Relaxed structures: Cmcm La3TaO7(110) on Ibam Ba2ZnAs2(110)

2 cells of La3TaO7(110) on 2 of Ba2ZnAs2(110), with [1-10] along [001]; the film is strained by −2.6% and −2.9% in the plane and +2.1% along its normal. The learned potential PET-MAD placed the film on the substrate, for up to three pairs of terminations. DFT then relaxed up to 6 Å on each side of the interface, with the rest of the substrate held and the rest of the film rigid, and the same atoms of each slab alone.

The strained slab of Cmcm La3TaO7(110) alone (36 La, 84 O and 12 Ta atoms), relaxed in r2SCAN+rVV10:
132
Lattice="6.543 0 0 0 15.0958 0 0 0 34.56" pbc="T T F"
O 0.157 4.664 6.519
O 0.157 12.208 6.519
La 4.992 3.633 7.454
La 4.992 11.178 7.455
La 1.232 5.701 8.038
La 1.231 13.246 8.037
O 2.992 4.371 8.175
O 2.992 11.916 8.174
O 5.753 5.123 9.086
O 5.753 12.669 9.086
O 5.223 2.244 9.236
O 5.223 9.79 9.236
O 6.536 7.5 10.418
O 6.535 15.048 10.418
O 1.518 5.383 10.499
O 1.518 12.93 10.498
O 1.457 2.171 10.588
La 3.3 3.706 10.62
O 1.458 9.719 10.588
La 3.301 11.254 10.62
Ta 6.103 1.8 10.922
Ta 6.103 9.347 10.923
Ta 6.105 5.634 10.984
Ta 6.105 13.182 10.984
La 2.512 0.022 11.144
La 2.513 7.57 11.144
O 4.231 5.923 11.326
O 4.231 13.471 11.326
O 5.895 3.739 11.455
O 5.895 11.287 11.454
O 4.218 1.564 11.568
O 4.218 9.112 11.568
O 6.517 1.504 12.879
O 6.514 5.922 12.885
O 6.516 9.052 12.88
O 6.515 13.47 12.884
O 3.066 3.762 13.009
O 3.066 11.31 13.009
O 2.783 7.463 13.351
O 2.783 15.011 13.352
La 0.833 3.711 13.607
La 0.833 11.259 13.607
La 4.108 1.827 14.094
La 4.106 5.598 14.093
La 4.108 9.374 14.094
La 4.106 13.146 14.093
La 0.838 7.485 14.578
La 0.838 15.033 14.578
O 5.385 3.712 14.765
O 5.385 11.26 14.765
O 5.147 7.486 15.126
O 5.147 15.034 15.126
O 1.663 2.135 15.346
O 1.669 5.29 15.341
O 1.663 9.683 15.346
O 1.669 12.838 15.341
O 2.36 7.486 16.799
O 2.36 15.034 16.799
O 3.96 2.128 16.88
O 3.962 5.296 16.874
O 3.96 9.675 16.88
O 3.962 12.844 16.874
La 5.767 3.712 17.079
La 5.767 11.26 17.079
Ta 2.063 1.824 17.281
Ta 2.065 5.597 17.279
Ta 2.063 9.372 17.281
Ta 2.065 13.145 17.279
La 4.904 7.486 17.481
La 4.904 15.034 17.481
O 0.166 1.522 17.686
O 0.166 5.901 17.678
O 0.166 9.07 17.686
O 0.166 13.449 17.678
O 1.768 3.712 17.763
O 1.768 11.26 17.763
O 2.459 1.515 19.218
O 2.462 5.909 19.214
O 2.459 9.063 19.218
O 2.462 13.457 19.214
O 5.522 3.712 19.433
O 5.522 11.26 19.433
O 5.285 7.487 19.794
O 5.285 15.034 19.794
La 3.288 3.711 19.983
La 3.288 11.259 19.983
La 0.02 1.827 20.469
La 0.018 5.598 20.468
La 0.02 9.374 20.469
La 0.018 13.146 20.468
La 3.293 7.485 20.954
La 3.293 15.033 20.954
O 1.297 3.712 21.141
O 1.297 11.26 21.141
O 1.062 7.536 21.565
O 1.062 15.084 21.565
O 4.144 2.149 21.658
O 4.141 5.279 21.669
O 4.144 9.697 21.658
O 4.141 12.827 21.669
O 6.442 5.327 22.991
O 6.442 12.875 22.991
O 4.766 7.511 23.077
O 4.766 15.059 23.077
O 6.435 2.157 23.189
O 6.435 9.705 23.189
La 1.604 3.791 23.389
La 1.604 11.338 23.389
Ta 4.56 1.865 23.566
Ta 4.553 5.581 23.627
Ta 4.56 9.413 23.566
Ta 4.553 13.129 23.627
La 0.83 7.479 23.938
La 0.83 15.027 23.938
O 2.602 1.606 24.032
O 2.657 5.941 23.962
O 2.602 9.154 24.032
O 2.657 13.489 23.962
O 4.113 3.726 24.108
O 4.113 11.274 24.108
O 5.417 6.013 25.318
O 5.417 13.561 25.318
O 4.935 1.351 25.429
O 4.935 8.899 25.429
O 1.14 0.603 26.393
O 1.14 8.151 26.393
La 2.899 1.93 26.512
La 2.899 9.478 26.512
La 5.67 7.394 27.084
La 5.67 14.941 27.084
O 3.987 0.873 27.988
O 3.987 8.421 27.988
